Relaxed surfaces of IrTeGe (P213)

Miller indices refer to the conventional cell with roughly a = 6.2 Å. A slab's termination, or an adsorbate's site, needn't be the most stable one. Unless it was free, the lattice is the bulk crystal's, which may come from another functional.

A (100) slab (8 Ge, 8 Ir and 8 Te atoms), relaxed in r2SCAN+rVV10:
24
Lattice="6.2106 0 0 0 6.2106 0 0 0 25.2001" pbc="T T F"
Te 2.151 2.411 7.053
Ge 0.767 5.372 7.756
Ir 2.863 0.11 8.132
Ir 6.025 3.249 8.071
Ge 3.703 4.042 8.594
Te 5.246 0.879 8.71
Ge 2.202 0.728 10.371
Te 0.737 3.773 10.383
Ir 3.182 2.935 10.976
Ir 0.002 6.191 11.08
Te 3.833 5.345 11.791
Ge 5.418 2.239 11.924
Ge 0.793 5.345 13.276
Te 2.377 2.24 13.409
Ir 6.208 3.085 14.12
Ir 3.029 6.041 14.224
Te 5.473 0.667 14.817
Ge 4.009 3.833 14.829
Te 0.965 3.984 16.491
Ge 2.508 0.936 16.606
Ir 0.186 0.144 17.13
Ir 3.348 3.216 17.069
Ge 5.443 2.266 17.444
Te 4.06 5.516 18.147

A (110) slab (12 Ge, 12 Ir and 12 Te atoms), relaxed in r2SCAN+rVV10:
36
Lattice="6.2106 0 0 0 8.7831 0 0 0 27.4981" pbc="T T F"
Te 0.06 6.883 7.155
Te 4.024 3.097 8.01
Ir 6.153 4.537 8.322
Ir 5.882 0.193 8.578
Ge 2.268 5.144 8.637
Ge 0.788 2.323 9.336
Ge 3.74 8.728 9.556
Ir 3.018 2.116 10.329
Ir 3.122 6.567 10.348
Ge 5.361 5.501 10.451
Te 0.694 7.667 10.537
Te 5.411 2.212 11.522
Te 2.315 4.368 11.599
Ge 2.302 1.13 12.585
Ir 6.118 4.512 12.627
Te 3.82 7.704 12.672
Ir 0.035 0.016 12.785
Ge 0.797 6.615 13.743
Ge 3.902 4.364 13.755
Ir 3.141 2.18 14.713
Te 0.714 3.275 14.826
Ge 5.407 1.066 14.913
Ir 3.013 6.467 14.871
Te 5.42 6.611 15.899
Te 2.306 8.767 15.976
Te 3.799 3.312 16.961
Ge 2.256 5.478 17.047
Ir 6.123 0.08 17.169
Ir 0.017 4.412 17.151
Ge 0.635 2.251 17.942
Ge 3.894 8.655 18.162
Ir 2.777 2.002 18.92
Ge 5.373 5.835 18.861
Ir 3.048 6.442 19.176
Te 0.919 7.882 19.488
Te 3.165 4.096 20.343

A (210) slab (16 Ge, 16 Ir and 16 Te atoms), relaxed in r2SCAN+rVV10:
48
Lattice="6.2106 0 0 0 13.8874 0 0 0 25.3625" pbc="T T F"
Ir 6.008 12.662 7.455
Te 3.894 1.604 7.847
Ge 3.915 12.151 8.418
Ir 3.206 9.838 8.52
Ir 6.129 2.692 8.701
Te 2.303 7.355 8.706
Ge 5.306 8.757 8.72
Te 0.809 10.775 8.744
Te 4.823 4.985 8.783
Ge 0.772 0.38 8.943
Ge 2.171 3.241 9.123
Ir 3.035 13.857 9.846
Ir 0.013 6.983 9.933
Ge 3.907 6.739 10.897
Ge 5.584 3.052 11.039
Ir 3.382 4.227 11.026
Te 3.884 10.169 11.016
Te 5.449 13.556 10.967
Ir 0.1 11.061 11.315
Ge 0.915 8.72 11.589
Te 2.447 1.75 11.718
Te 0.923 5.188 11.682
Ge 2.332 12.241 11.658
Ir 3.113 8.272 12.628
Ir 0.008 1.449 12.735
Te 5.553 7.971 13.645
Te 4.028 4.533 13.681
Ge 5.438 11.368 13.705
Ge 4.02 1.001 13.774
Ir 3.205 12.548 14.047
Ir 0.277 5.494 14.337
Ge 2.478 6.669 14.324
Te 0.779 13.439 14.346
Te 2.344 10.053 14.396
Ge 0.802 2.982 14.465
Ir 3.118 2.739 15.429
Ir 6.14 9.751 15.516
Ge 5.276 6.481 16.24
Ge 3.877 9.341 16.419
Ge 2.2 0.964 16.643
Te 1.717 4.736 16.58
Te 3.915 12.833 16.618
Te 5.409 2.366 16.656
Ir 3.023 7.03 16.661
Ir 0.101 13.77 16.843
Ge 0.809 11.458 16.945
Te 0.788 8.117 17.515
Ir 2.903 10.946 17.907

A (111) slab (12 Ge, 12 Ir and 12 Te atoms), relaxed in r2SCAN+rVV10 with the first 12 atoms held:
36
Lattice="8.7831 0 0 4.3916 7.6064 0 0 0 24.178" pbc="T T F"
Te 6.587 0.002 10.746
Te 1.1 1.901 10.746
Te 5.488 5.704 10.746
Ge 8.783 5.071 11.653
Ir 6.694 3.742 12.048
Ir 10.979 3.926 12.048
Ir 8.677 7.545 12.048
Ir 0 0 12.222
Te 4.392 2.535 12.541
Ge 2.196 0.009 13.432
Ge 7.677 1.897 13.432
Ge 3.302 5.7 13.432
Te 6.377 1.254 7.233
Te 2.289 1.456 7.233
Te 4.508 4.896 7.233
Te 8.783 5.071 8.116
Ir 8.53 2.368 8.443
Ir 11.251 6.204 8.443
Ir 6.568 6.642 8.443
Ge 0 0 8.483
Ir 4.392 2.535 8.51
Ge 3.375 0.686 9.899
Ge 6.502 2.58 9.899
Ge 3.298 4.341 9.899
Te 9.869 3.121 14.282
Te 6.551 5.106 14.282
Te 9.929 6.986 14.282
Ge 4.392 2.535 15.262
Ir 2.28 1.237 15.642
Ir 6.571 1.356 15.642
Ir 4.323 5.013 15.642
Ir 8.783 5.071 15.887
Te 0 0 16.398
Ge 7.458 3.253 16.529
Ge 11.02 4.833 16.529
Ge 7.871 7.127 16.529
